Relaxed structures: GeI2 on BiTeI

In the stack, the two sheets are strained by up to about 3% to share a cell.

The stack (Bi7Ge7I21Te7), relaxed in r2SCAN+rVV10:
42
Lattice="11.3551 0 0 -5.6775 9.8338 0 0 0 25.0176" pbc="T T F"
Te 2.433 0.469 6.967
Te 9.731 1.874 6.967
Te 5.677 3.277 6.968
Te 1.621 4.682 6.966
Te -2.433 6.089 6.966
Te 4.867 7.491 6.967
Te 0.813 8.898 6.967
Bi 0 0.001 8.704
Bi 7.299 1.405 8.709
Bi 3.246 2.811 8.709
Bi -0.81 4.213 8.712
Bi 6.488 5.618 8.707
Bi 2.432 7.026 8.711
Bi -1.623 8.428 8.709
I 4.863 0.945 10.831
I 0.797 2.346 10.814
I 8.113 3.745 10.836
I 4.061 5.146 10.83
I 0.003 6.558 10.838
I -4.045 7.967 10.795
I 3.24 9.351 10.814
I 5.984 3.447 14.534
I -1.311 4.85 14.536
I 2.736 6.266 14.54
I -0.5 9.059 14.54
I 9.236 0.653 14.557
I 1.948 2.039 14.558
I 6.788 7.656 14.577
Ge 0.305 0.169 16.273
Ge 4.365 1.576 16.267
Ge 8.422 2.975 16.265
Ge 1.121 4.387 16.268
Ge 5.177 5.791 16.268
Ge -2.119 7.195 16.269
Ge 1.931 8.598 16.266
I 6.801 1.106 17.993
I -0.501 2.513 17.992
I 3.552 3.914 17.992
I 7.608 5.322 17.992
I 0.311 6.726 17.99
I 4.365 8.131 17.992
I -2.934 9.534 17.992
